Relaxed structures from a DFT study of Co on Al's site at the 1/2⟨110⟩ 60° dislocation in Al (Fm-3m)

They can include metastable forms and reference structures, such as a clean host or a free molecule. Learned potentials proposed many of the starting structures, and made any amorphous part.

The defect in the dipole's cell (Al629Co), relaxed in PBEsol with the first 429 atoms held:
630
Lattice="43.3893 0 -0.7098 1.2841 27.7781 0.7352 0 0 8.5178" pbc="T T T"
Al 25.912 0.876 -0.267
Al 20.826 1.059 -0.305
Al 22.583 3.271 -0.233
Al 24.313 5.518 -0.17
Al 21.109 7.94 -0.125
Al 22.811 10.21 -0.08
Al 24.48 12.485 -0.044
Al 26.127 14.764 -0.018
Al 29.335 19.42 0.063
Al 27.115 21.808 0.186
Al 3.698 10.674 0.251
Al 32.484 21.824 0.323
Al 28.861 24.051 0.342
Al 23.665 24.211 0.286
Al 25.457 26.413 0.371
Al 30.59 26.328 0.469
Al 34.118 24.101 0.629
Al 2.873 1.386 0.794
Al 4.491 3.717 0.83
Al 37.713 21.954 0.808
Al 39.265 24.295 0.781
Al 44.328 24.488 0.819
Al 41.233 19.77 0.943
Al 42.745 22.14 0.854
Al 8.019 1.49 0.991
Al 23.372 0.953 1.127
Al 18.273 1.177 1.109
Al 13.153 1.408 1.09
Al 9.747 3.768 1.118
Al 6.125 5.994 1.135
Al 36.403 19.545 1.119
Al 25.104 3.194 1.203
Al 20.053 3.373 1.179
Al 14.944 3.61 1.175
Al 21.814 5.596 1.242
Al 16.768 5.804 1.251
Al 11.492 6.012 1.274
Al 23.559 7.853 1.292
Al 18.676 8.045 1.302
Al 13.914 8.303 1.338
Al 9.278 8.399 1.398
Al 20.391 10.314 1.353
Al 15.6 10.571 1.396
Al 22.07 12.585 1.393
Al 17.28 12.84 1.433
Al 23.725 14.857 1.426
Al 31.666 19.453 1.421
Al 10.841 10.766 1.463
Al 12.485 13.056 1.479
Al 18.94 15.113 1.468
Al 14.131 15.335 1.505
Al 9.285 15.421 1.545
Al 25.39 17.122 1.455
Al 20.624 17.385 1.509
Al 15.8 17.611 1.541
Al 27.021 19.411 1.516
Al 2.543 26.828 1.519
Al 4.59 8.361 1.597
Al 6.091 10.733 1.584
Al 7.673 13.087 1.55
Al 4.438 15.35 1.617
Al 1.169 17.57 1.647
Al 6.042 17.709 1.586
Al 10.927 17.733 1.557
Al 22.338 19.655 1.564
Al 2.744 19.945 1.594
Al 17.502 19.881 1.586
Al 12.593 20.028 1.586
Al 7.667 20.05 1.58
Al 29.827 21.796 1.633
Al 24.432 21.901 1.617
Al 19.306 22.127 1.638
Al 4.342 22.299 1.57
Al 14.298 22.302 1.631
Al 9.317 22.37 1.6
Al 5.97 24.639 1.578
Al 7.621 26.969 1.622
Al 2.851 12.971 1.67
Al 26.252 24.1 1.717
Al 21.102 24.333 1.704
Al 16.026 24.549 1.694
Al 10.992 24.67 1.651
Al 12.698 26.944 1.728
Al 28.019 26.343 1.823
Al 22.895 26.523 1.777
Al 17.784 26.762 1.766
Al 31.489 24.067 1.857
Al 35.144 21.873 2.079
Al 36.709 24.197 2.152
Al 41.802 24.394 2.223
Al 5.437 1.463 2.298
Al 43.678 19.864 2.326
Al 40.24 22.048 2.268
Al 7.12 3.751 2.441
Al 42.132 17.473 2.403
Al 38.805 19.665 2.425
Al 20.826 1.059 2.534
Al 15.714 1.298 2.523
Al 10.59 1.477 2.476
Al 25.912 0.876 2.572
Al 22.583 3.271 2.606
Al 17.508 3.488 2.596
Al 12.357 3.721 2.583
Al 24.312 5.518 2.669
Al 19.304 5.694 2.663
Al 14.176 5.92 2.684
Al 8.78 6.023 2.666
Al 21.109 7.94 2.714
Al 16.274 8.166 2.736
Al 34.022 19.457 2.706
Al 11.592 8.408 2.785
Al 22.811 10.21 2.76
Al 17.988 10.436 2.791
Al 13.221 10.698 2.846
Al 24.48 12.485 2.796
Al 19.672 12.708 2.832
Al 26.127 14.764 2.822
Al 27.771 17.053 2.838
Al 6.946 8.365 2.88
Al 8.466 10.761 2.934
Al 14.886 12.964 2.875
Al 10.078 13.096 2.929
Al 21.332 14.981 2.868
Al 16.541 15.235 2.907
Al 11.711 15.399 2.942
Al 23.012 17.25 2.905
Al 18.22 17.507 2.947
Al 29.335 19.42 2.902
Al 5.264 13.044 3.023
Al 6.861 15.402 2.995
Al 3.602 17.651 3.031
Al 8.484 17.739 2.988
Al 13.367 17.689 2.969
Al 24.698 19.518 2.963
Al 19.935 19.776 2.998
Al 5.204 20.01 3.003
Al 15.051 19.967 3.008
Al 10.131 20.057 3.002
Al 27.115 21.808 3.026
Al 1.852 22.226 2.984
Al 6.83 22.35 3.002
Al 11.806 22.353 3.037
Al 3.457 24.572 2.968
Al 8.481 24.676 3.034
Al 5.082 26.911 2.983
Al 3.698 10.674 3.091
Al 2.017 15.271 3.087
Al 21.842 22.017 3.05
Al 16.796 22.224 3.058
Al 23.665 24.211 3.125
Al 18.557 24.448 3.121
Al 13.506 24.626 3.097
Al 10.161 26.978 3.105
Al 32.484 21.824 3.162
Al 28.861 24.051 3.181
Al 25.457 26.413 3.21
Al 20.337 26.644 3.191
Al 15.237 26.868 3.173
Al 30.59 26.328 3.308
Al 34.118 24.101 3.468
Al 2.873 1.386 3.633
Al 37.713 21.954 3.647
Al 39.265 24.295 3.62
Al 4.491 3.717 3.669
Al 42.745 22.14 3.694
Al 44.328 24.488 3.658
Al 8.019 1.49 3.83
Al 41.233 19.77 3.782
Al 18.273 1.177 3.948
Al 13.153 1.408 3.929
Al 23.372 0.953 3.966
Al 25.104 3.194 4.042
Al 20.053 3.373 4.018
Al 14.944 3.61 4.014
Al 9.747 3.768 3.958
Al 6.125 5.994 3.974
Al 36.403 19.545 3.958
Al 21.814 5.596 4.082
Al 16.768 5.804 4.09
Al 11.492 6.012 4.114
Al 23.559 7.853 4.131
Al 18.676 8.045 4.142
Al 13.914 8.303 4.177
Al 9.278 8.399 4.238
Al 20.391 10.314 4.192
Al 15.6 10.571 4.235
Al 22.07 12.585 4.233
Al 10.841 10.766 4.302
Al 17.28 12.84 4.272
Al 12.485 13.056 4.318
Al 23.725 14.857 4.265
Al 18.94 15.113 4.308
Al 14.131 15.335 4.344
Al 25.39 17.122 4.294
Al 20.624 17.385 4.349
Al 31.666 19.453 4.26
Al 4.59 8.361 4.436
Al 6.091 10.733 4.423
Al 7.673 13.087 4.389
Al 9.285 15.421 4.384
Al 15.8 17.611 4.38
Al 6.042 17.709 4.425
Al 10.927 17.733 4.397
Al 27.021 19.411 4.355
Al 22.338 19.655 4.403
Al 2.744 19.945 4.433
Al 17.502 19.881 4.426
Al 12.593 20.028 4.425
Al 7.667 20.05 4.419
Al 4.342 22.299 4.409
Al 9.317 22.37 4.44
Al 5.97 24.639 4.417
Al 2.543 26.828 4.358
Al 2.851 12.971 4.509
Al 4.438 15.35 4.456
Al 1.169 17.57 4.487
Al 29.827 21.796 4.472
Al 24.432 21.901 4.456
Al 19.306 22.127 4.477
Al 14.298 22.302 4.47
Al 21.102 24.333 4.543
Al 16.026 24.549 4.533
Al 10.992 24.67 4.49
Al 7.621 26.969 4.461
Al 26.252 24.1 4.556
Al 22.895 26.523 4.617
Al 17.784 26.762 4.605
Al 12.698 26.944 4.567
Al 31.489 24.067 4.696
Al 28.019 26.343 4.662
Al 35.144 21.873 4.918
Al 36.709 24.197 4.991
Al 5.437 1.463 5.137
Al 40.24 22.048 5.107
Al 41.802 24.394 5.062
Al 42.132 17.473 5.243
Al 43.678 19.864 5.165
Al 10.59 1.477 5.316
Al 7.12 3.751 5.281
Al 38.805 19.665 5.265
Al 25.912 0.876 5.411
Al 20.826 1.059 5.374
Al 15.714 1.298 5.362
Al 22.583 3.271 5.445
Al 17.508 3.488 5.436
Al 12.357 3.721 5.422
Al 24.312 5.518 5.508
Al 19.304 5.694 5.502
Al 14.176 5.92 5.523
Al 8.78 6.023 5.506
Al 34.022 19.457 5.545
Al 21.109 7.94 5.553
Al 16.274 8.166 5.576
Al 11.592 8.408 5.624
Al 22.811 10.21 5.599
Al 17.988 10.436 5.63
Al 24.48 12.485 5.635
Al 6.946 8.365 5.72
Al 13.221 10.698 5.685
Al 19.672 12.708 5.671
Al 14.886 12.964 5.714
Al 26.127 14.764 5.661
Al 21.332 14.981 5.707
Al 16.541 15.235 5.746
Al 27.771 17.053 5.677
Al 23.012 17.25 5.744
Al 29.335 19.42 5.742
Al 8.466 10.761 5.773
Al 10.078 13.096 5.768
Al 6.861 15.402 5.835
Al 11.711 15.399 5.781
Al 18.22 17.507 5.787
Al 8.484 17.739 5.827
Al 13.367 17.689 5.809
Al 24.698 19.518 5.802
Al 19.935 19.776 5.837
Al 5.204 20.01 5.842
Al 15.051 19.967 5.847
Al 10.131 20.057 5.841
Al 1.852 22.226 5.823
Al 6.83 22.35 5.841
Al 3.457 24.572 5.807
Al 5.082 26.911 5.823
Al 3.698 10.674 5.93
Al 5.264 13.044 5.863
Al 2.017 15.271 5.926
Al 3.602 17.651 5.871
Al 27.115 21.808 5.865
Al 21.842 22.017 5.889
Al 16.796 22.224 5.897
Al 11.806 22.353 5.877
Al 13.506 24.626 5.936
Al 8.481 24.676 5.873
Al 10.161 26.978 5.945
Al 32.484 21.824 6.002
Al 28.861 24.051 6.02
Al 23.665 24.211 5.965
Al 18.557 24.448 5.96
Al 25.457 26.413 6.049
Al 20.337 26.644 6.031
Al 15.237 26.868 6.012
Al 30.59 26.328 6.147
Al 34.118 24.101 6.307
Al 2.873 1.386 6.472
Al 4.491 3.717 6.508
Al 37.713 21.954 6.486
Al 42.745 22.14 6.533
Al 39.265 24.295 6.459
Al 44.328 24.488 6.497
Al 41.233 19.77 6.622
Al 8.019 1.49 6.669
Al 23.372 0.953 6.806
Al 18.273 1.177 6.787
Al 13.153 1.408 6.769
Al 9.747 3.768 6.797
Al 6.125 5.994 6.814
Al 36.403 19.545 6.797
Al 25.104 3.194 6.882
Al 20.053 3.373 6.858
Al 14.944 3.61 6.853
Al 21.814 5.596 6.921
Al 16.768 5.804 6.929
Al 11.493 6.012 6.953
Al 23.559 7.853 6.971
Al 18.676 8.045 6.981
Al 13.914 8.303 7.016
Al 20.391 10.314 7.032
Al 9.278 8.399 7.077
Al 15.6 10.571 7.074
Al 10.841 10.766 7.142
Al 22.07 12.585 7.072
Al 17.28 12.84 7.112
Al 23.725 14.857 7.105
Al 18.94 15.113 7.147
Al 25.39 17.122 7.134
Al 31.666 19.453 7.1
Al 7.673 13.087 7.228
Al 12.485 13.056 7.157
Al 14.131 15.335 7.183
Al 9.285 15.421 7.223
Al 20.624 17.385 7.188
Al 15.8 17.611 7.219
Al 10.927 17.733 7.236
Al 27.021 19.411 7.194
Al 22.338 19.655 7.243
Al 4.342 22.299 7.248
Al 2.543 26.828 7.197
Al 4.59 8.361 7.275
Al 6.091 10.733 7.262
Al 2.851 12.971 7.348
Al 4.438 15.35 7.295
Al 1.169 17.57 7.326
Al 6.042 17.709 7.265
Al 2.744 19.945 7.273
Al 17.502 19.881 7.265
Al 12.593 20.028 7.264
Al 7.667 20.05 7.258
Al 29.827 21.796 7.312
Al 24.432 21.901 7.295
Al 19.306 22.127 7.316
Al 14.298 22.302 7.31
Al 9.317 22.37 7.279
Al 5.97 24.639 7.256
Al 10.992 24.67 7.33
Al 7.621 26.969 7.301
Al 26.252 24.1 7.396
Al 21.102 24.333 7.382
Al 16.026 24.549 7.372
Al 17.784 26.762 7.445
Al 12.698 26.944 7.406
Al 31.489 24.067 7.536
Al 28.019 26.343 7.502
Al 22.895 26.523 7.456
Al 35.144 21.873 7.758
Al 36.709 24.197 7.831
Al 40.24 22.048 7.947
Al 41.802 24.394 7.901
Al 5.437 1.463 7.977
Al 43.678 19.864 8.005
Al 7.12 3.751 8.12
Al 42.132 17.473 8.082
Al 38.805 19.665 8.104
Al 15.714 1.298 8.202
Al 10.59 1.477 8.155
Al 17.508 3.488 8.275
Al 12.357 3.721 8.262
Al 19.304 5.694 8.341
Al 8.78 6.023 8.345
Al 14.176 5.92 8.362
Al 16.274 8.166 8.415
Al 34.022 19.457 8.385
Al 11.592 8.408 8.464
Al 17.988 10.436 8.47
Al 13.221 10.698 8.524
Al 19.672 12.708 8.511
Al 21.332 14.981 8.546
Al 27.771 17.053 8.516
Al 6.946 8.365 8.559
Al 8.466 10.761 8.613
Al 14.886 12.964 8.553
Al 10.078 13.096 8.607
Al 16.541 15.235 8.586
Al 11.711 15.399 8.621
Al 23.012 17.25 8.583
Al 18.22 17.507 8.626
Al 13.367 17.689 8.648
Al 24.698 19.518 8.641
Al 3.457 24.572 8.647
Al 5.264 13.044 8.702
Al 6.861 15.402 8.674
Al 3.602 17.651 8.71
Al 8.484 17.739 8.667
Al 19.935 19.776 8.677
Al 5.204 20.01 8.681
Al 15.051 19.967 8.687
Al 10.131 20.057 8.68
Al 21.842 22.017 8.728
Al 1.852 22.226 8.663
Al 16.796 22.224 8.737
Al 6.83 22.35 8.681
Al 11.806 22.353 8.716
Al 8.481 24.676 8.713
Al 5.082 26.911 8.662
Al 2.017 15.271 8.766
Al 18.557 24.448 8.8
Al 13.506 24.626 8.776
Al 10.161 26.978 8.784
Al 20.337 26.644 8.87
Al 15.237 26.868 8.852
Al 42.273 10.449 -0.296
Al 39.006 12.64 -0.261
Al 30.993 0.854 -0.164
Al 27.622 3.15 -0.19
Al 35.869 7.873 -0.227
Al 40.737 8.045 -0.202
Al 37.445 10.252 -0.173
Al 34.182 12.439 -0.166
Al 36.065 0.997 -0.063
Al 32.644 3.185 -0.121
Al 37.659 3.353 -0.076
Al 29.303 5.451 -0.144
Al 34.265 5.517 -0.103
Al 39.215 5.699 -0.118
Al 26.026 7.791 -0.125
Al 30.971 7.772 -0.127
Al 27.692 10.083 -0.095
Al 32.602 10.086 -0.14
Al 29.332 12.393 -0.084
Al 30.945 14.725 -0.087
Al 41.147 1.193 -0.002
Al 42.725 3.526 -0.034
Al 2.203 8.271 0.344
Al 0.888 5.865 0.651
Al 35.737 26.433 0.667
Al 40.839 26.638 0.753
Al 42.99 15.171 1.013
Al 39.717 17.363 1.042
Al 41.416 12.75 1.096
Al 38.167 14.941 1.143
Al 28.451 0.842 1.194
Al 43.176 8.151 1.163
Al 39.866 10.338 1.19
Al 36.589 12.541 1.216
Al 34.916 17.134 1.209
Al 33.531 0.912 1.315
Al 30.136 3.15 1.266
Al 35.156 3.25 1.328
Al 26.814 5.469 1.263
Al 31.785 5.475 1.296
Al 36.731 5.628 1.313
Al 41.74 5.77 1.319
Al 28.501 7.763 1.298
Al 33.449 7.803 1.297
Al 38.279 7.961 1.261
Al 25.248 10.13 1.331
Al 30.146 10.078 1.311
Al 35.03 10.13 1.266
Al 31.759 12.4 1.304
Al 33.356 14.753 1.276
Al 38.598 1.105 1.391
Al 40.184 3.439 1.365
Al 26.903 12.42 1.358
Al 28.536 14.721 1.372
Al 30.147 17.054 1.366
Al 1.291 10.566 1.762
Al 33.174 26.357 2.002
Al 1.898 3.62 2.146
Al 38.293 26.537 2.14
Al 0.312 1.29 2.159
Al 3.458 5.946 2.212
Al 43.387 26.735 2.197
Al 43.828 12.868 2.448
Al 40.578 15.058 2.495
Al 37.314 17.245 2.537
Al 27.622 3.15 2.648
Al 40.744 8.044 2.65
Al 37.444 10.25 2.644
Al 42.277 10.449 2.55
Al 39.006 12.641 2.582
Al 35.76 14.837 2.635
Al 30.992 0.854 2.678
Al 32.643 3.184 2.722
Al 29.303 5.452 2.702
Al 34.263 5.515 2.714
Al 39.217 5.7 2.747
Al 26.026 7.791 2.713
Al 30.972 7.772 2.726
Al 27.692 10.083 2.74
Al 32.601 10.087 2.727
Al 34.18 12.441 2.689
Al 30.945 14.726 2.748
Al 32.526 17.077 2.715
Al 36.066 1 2.784
Al 41.145 1.193 2.833
Al 37.658 3.358 2.777
Al 42.725 3.526 2.806
Al 35.867 7.869 2.793
Al 29.332 12.394 2.755
Al 2.202 8.272 3.182
Al 0.887 5.867 3.486
Al 35.738 26.434 3.506
Al 40.839 26.637 3.592
Al 41.417 12.747 3.936
Al 42.988 15.168 3.854
Al 39.717 17.359 3.884
Al 28.455 0.846 4.035
Al 43.184 8.153 4.005
Al 39.836 10.324 4.034
Al 38.165 14.94 3.982
Al 30.138 3.154 4.106
Al 26.808 5.466 4.103
Al 31.822 5.489 4.143
Al 28.493 7.761 4.139
Al 38.242 7.947 4.146
Al 31.754 12.413 4.143
Al 36.589 12.505 4.062
Al 33.354 14.763 4.117
Al 34.916 17.14 4.051
Al 33.54 0.917 4.156
Al 38.597 1.098 4.231
Al 35.159 3.288 4.173
Al 40.192 3.426 4.202
Al 36.728 5.677 4.201
Al 41.753 5.772 4.158
Al 33.504 7.815 4.186
Al 25.247 10.131 4.17
Al 30.133 10.078 4.15
Al 35.037 10.085 4.152
Al 26.904 12.417 4.198
Al 28.538 14.721 4.211
Al 30.148 17.055 4.205
Al 1.296 10.569 4.604
Al 33.178 26.361 4.841
Al 0.309 1.29 4.997
Al 1.895 3.623 4.984
Al 38.291 26.533 4.98
Al 43.388 26.735 5.036
Al 3.461 5.944 5.051
Al 43.829 12.866 5.288
Al 40.574 15.05 5.335
Al 42.265 10.445 5.386
Al 38.999 12.629 5.418
Al 37.312 17.245 5.378
Al 31 0.862 5.516
Al 27.62 3.152 5.488
Al 29.313 5.455 5.539
Co 35.892 7.858 5.529
Al 40.729 8.042 5.483
Al 37.389 10.159 5.495
Al 34.183 12.428 5.521
Al 35.761 14.826 5.47
Al 36.066 1.011 5.619
Al 32.658 3.2 5.56
Al 37.657 3.368 5.608
Al 42.729 3.524 5.645
Al 34.341 5.609 5.565
Al 39.273 5.666 5.575
Al 26.022 7.792 5.553
Al 30.985 7.775 5.559
Al 27.692 10.082 5.582
Al 32.555 10.12 5.553
Al 29.329 12.395 5.594
Al 30.945 14.726 5.589
Al 32.523 17.083 5.555
Al 41.145 1.193 5.675
Al 2.206 8.271 6.022
Al 0.886 5.868 6.327
Al 35.74 26.434 6.344
Al 40.841 26.634 6.431
Al 42.987 15.167 6.692
Al 39.715 17.359 6.721
Al 43.182 8.154 6.84
Al 41.415 12.745 6.774
Al 38.164 14.939 6.821
Al 28.455 0.846 6.872
Al 30.138 3.154 6.943
Al 26.809 5.466 6.94
Al 36.728 5.668 6.941
Al 33.496 7.815 6.926
Al 38.228 7.948 6.888
Al 35.042 10.075 6.891
Al 39.831 10.324 6.862
Al 36.591 12.503 6.887
Al 34.916 17.14 6.887
Al 33.538 0.915 6.993
Al 35.158 3.284 7.001
Al 40.191 3.428 7.046
Al 31.821 5.489 6.969
Al 41.752 5.772 6.999
Al 28.494 7.761 6.975
Al 25.247 10.13 7.01
Al 30.133 10.078 6.991
Al 26.904 12.417 7.037
Al 31.754 12.412 6.983
Al 33.355 14.763 6.953
Al 30.147 17.055 7.045
Al 38.599 1.097 7.067
Al 28.538 14.721 7.05
Al 1.295 10.57 7.44
Al 33.176 26.361 7.678
Al 0.31 1.29 7.837
Al 1.895 3.623 7.823
Al 38.292 26.532 7.817
Al 3.462 5.944 7.891
Al 43.387 26.733 7.876
Al 43.828 12.867 8.128
Al 40.577 15.056 8.173
Al 37.314 17.244 8.216
Al 35.762 14.837 8.305
Al 32.525 17.078 8.395

The defect in the perfect supercell (Al242Co), relaxed in PBEsol with the first 39 atoms held:
243
Lattice="22.1298 0 1.4196 12.2943 20.8642 1.4196 0 0 8.5178" pbc="T T T"
Al 7.377 6.955 1.42
Al 9.016 9.273 1.42
Al 8.196 4.637 2.839
Al 9.836 6.955 2.839
Al 6.557 9.273 2.839
Al 11.475 9.273 2.839
Al 18.032 11.591 2.839
Al 22.949 11.591 2.839
Al 19.671 13.91 2.839
Al 21.31 16.228 2.839
Al 7.377 6.955 4.259
Al 9.016 9.273 4.259
Al 20.491 11.591 4.259
Al 25.408 11.591 4.259
Al 22.13 13.91 4.259
Al 8.196 4.637 5.679
Al 9.836 6.955 5.679
Al 6.557 9.273 5.679
Al 11.475 9.273 5.679
Al 18.032 11.591 5.679
Al 22.949 11.591 5.679
Al 19.671 13.91 5.679
Al 21.31 16.228 5.679
Al 7.377 6.955 7.098
Al 9.016 9.273 7.098
Al 20.491 11.591 7.098
Al 25.408 11.591 7.098
Al 22.13 13.91 7.098
Al 8.196 4.637 8.518
Al 9.836 6.955 8.518
Al 6.557 9.273 8.518
Al 11.475 9.273 8.518
Al 18.032 11.591 8.518
Al 22.949 11.591 8.518
Al 19.671 13.91 8.518
Al 21.31 16.228 8.518
Al 20.491 11.591 9.937
Al 25.408 11.591 9.937
Al 22.13 13.91 9.937
Al 2.429 0.004 1.413
Al 7.37 0.002 1.421
Al 18.886 2.229 1.375
Al 4.088 2.319 1.416
Al 9.014 2.317 1.42
Al 13.939 2.312 1.42
Al 5.733 4.636 1.421
Al 10.658 4.63 1.419
Al 15.577 4.631 1.421
Al 17.219 6.944 1.418
Al 12.299 6.951 1.419
Al 13.934 9.273 1.42
Al 10.649 11.595 1.419
Al 15.573 11.592 1.42
Al 12.286 13.922 1.418
Al 13.927 16.234 1.421
Al 4.896 0.005 2.839
Al 9.841 -0.001 2.84
Al 19.671 0 2.753
Al 1.635 2.321 2.841
Al 6.55 2.319 2.839
Al 11.481 2.311 2.841
Al 16.431 2.292 2.826
Al 3.272 4.634 2.84
Al 13.121 4.63 2.84
Al 18.041 4.606 2.834
Al 22.949 4.633 2.838
Al 14.758 6.948 2.842
Al 19.675 6.944 2.836
Al 4.915 6.955 2.84
Al 24.586 6.951 2.839
Al 16.396 9.267 2.841
Al 21.314 9.268 2.84
Al 26.227 9.271 2.839
Al 8.193 11.596 2.841
Al 13.111 11.598 2.841
Al 27.866 11.595 2.838
Al 9.832 13.921 2.836
Al 14.747 13.917 2.841
Al 24.595 13.912 2.838
Al 29.51 13.919 2.838
Al 16.384 16.236 2.838
Al 26.236 16.237 2.838
Al 11.464 16.258 2.834
Al 31.147 16.27 2.834
Al 22.952 18.545 2.838
Al 13.076 18.573 2.827
Al 18.024 18.552 2.84
Al 27.906 18.562 2.833
Al 32.749 18.637 2.792
Al 24.602 20.858 2.836
Al 29.602 20.86 2.789
Al 21.317 2.326 2.852
Al 2.427 0.005 4.267
Al 7.371 0.001 4.258
Al 22.082 0.014 4.26
Al 4.086 2.319 4.264
Al 9.016 2.318 4.259
Al 13.956 2.314 4.259
Al 18.878 2.279 4.26
Al 5.733 4.637 4.258
Al 10.657 4.635 4.261
Al 15.582 4.617 4.258
Al 20.49 4.631 4.26
Al 17.222 6.934 4.259
Al 22.129 6.948 4.26
Al 12.295 6.952 4.26
Al 13.936 9.27 4.259
Al 18.853 9.266 4.259
Al 23.774 9.272 4.258
Al 10.654 11.598 4.259
Al 15.571 11.594 4.259
Al 12.285 13.93 4.259
Al 17.212 13.913 4.258
Al 27.049 13.913 4.257
Al 13.924 16.247 4.26
Al 18.849 16.23 4.257
Al 23.773 16.228 4.26
Al 28.687 16.232 4.255
Al 20.49 18.547 4.259
Al 25.42 18.545 4.254
Al 30.318 18.539 4.269
Al 15.55 18.55 4.259
Al 27.079 20.859 4.251
Al 4.904 0.006 5.682
Al 9.842 -0.001 5.678
Al 1.6 2.302 5.685
Al 6.554 2.32 5.68
Al 11.482 2.312 5.678
Al 16.43 2.291 5.69
Al 21.317 2.325 5.668
Al 3.271 4.627 5.68
Al 13.122 4.629 5.68
Al 18.042 4.606 5.684
Al 22.949 4.632 5.683
Al 14.76 6.947 5.676
Al 19.674 6.943 5.682
Al 4.911 6.952 5.679
Al 24.587 6.951 5.681
Al 16.396 9.266 5.677
Al 21.313 9.268 5.677
Al 26.228 9.273 5.679
Al 8.192 11.596 5.678
Al 13.11 11.597 5.677
Al 27.862 11.592 5.68
Al 9.831 13.92 5.682
Al 14.749 13.916 5.676
Al 24.591 13.909 5.678
Al 29.507 13.916 5.678
Al 16.386 16.234 5.678
Al 26.234 16.23 5.678
Al 31.146 16.232 5.679
Al 11.466 16.257 5.684
Al 22.956 18.546 5.679
Al 27.871 18.544 5.678
Al 13.075 18.572 5.691
Al 18.025 18.553 5.677
Al 32.758 18.585 5.677
Al 24.61 20.859 5.679
Al 29.554 20.85 5.677
Al 19.67 -0.001 5.766
Al 2.416 0.001 7.099
Al 7.374 0.001 7.098
Al 22.034 0.004 7.149
Al 18.886 2.227 7.146
Al 4.078 2.312 7.099
Al 9.017 2.317 7.098
Al 13.94 2.312 7.098
Al 5.735 4.633 7.099
Al 10.657 4.629 7.098
Al 15.579 4.63 7.097
Al 20.489 4.594 7.104
Al 17.22 6.942 7.1
Al 22.126 6.945 7.1
Al 12.299 6.951 7.099
Al 13.934 9.272 7.098
Al 18.857 9.268 7.099
Al 23.769 9.268 7.1
Al 10.65 11.594 7.1
Al 15.573 11.591 7.098
Al 12.287 13.92 7.1
Al 17.208 13.913 7.099
Al 27.049 13.912 7.099
Al 13.929 16.233 7.097
Al 18.848 16.235 7.099
Al 23.773 16.229 7.097
Al 28.687 16.231 7.1
Al 20.492 18.547 7.098
Al 25.419 18.545 7.102
Al 30.319 18.538 7.086
Al 15.567 18.552 7.098
Al 27.077 20.86 7.105
Al 4.904 0.005 8.517
Al 9.838 0 8.518
Al 14.795 -0.001 8.517
Co 19.668 0.002 8.519
Al 21.253 2.231 8.52
Al 1.601 2.301 8.514
Al 6.554 2.32 8.517
Al 11.482 2.312 8.518
Al 16.377 2.324 8.518
Al 3.271 4.627 8.518
Al 13.118 4.631 8.517
Al 18.042 4.595 8.518
Al 22.937 4.615 8.519
Al 14.761 6.948 8.518
Al 19.675 6.932 8.518
Al 24.581 6.944 8.519
Al 4.912 6.952 8.518
Al 16.394 9.269 8.518
Al 21.311 9.268 8.519
Al 26.226 9.271 8.519
Al 8.195 11.595 8.517
Al 13.113 11.595 8.518
Al 27.867 11.596 8.518
Al 9.831 13.931 8.518
Al 14.746 13.916 8.518
Al 24.595 13.911 8.517
Al 29.509 13.92 8.518
Al 16.388 16.233 8.519
Al 26.236 16.237 8.518
Al 11.464 16.268 8.518
Al 31.148 16.269 8.521
Al 13.128 18.541 8.517
Al 22.952 18.544 8.519
Al 18.024 18.553 8.517
Al 27.904 18.563 8.522
Al 24.602 20.859 8.519
Al 32.75 18.634 8.563
Al 29.598 20.86 8.566
Al 22.038 0.004 9.889
Al 20.488 4.595 9.934
Al 22.126 6.944 9.937
Al 18.857 9.27 9.935
Al 23.768 9.267 9.937
Al 17.208 13.914 9.937
Al 27.054 13.919 9.936
Al 18.849 16.235 9.937
Al 23.771 16.231 9.937
Al 28.698 16.248 9.936
Al 20.489 18.547 9.938
Al 15.566 18.552 9.938
Al 25.428 18.552 9.937
Al 30.383 18.632 9.935
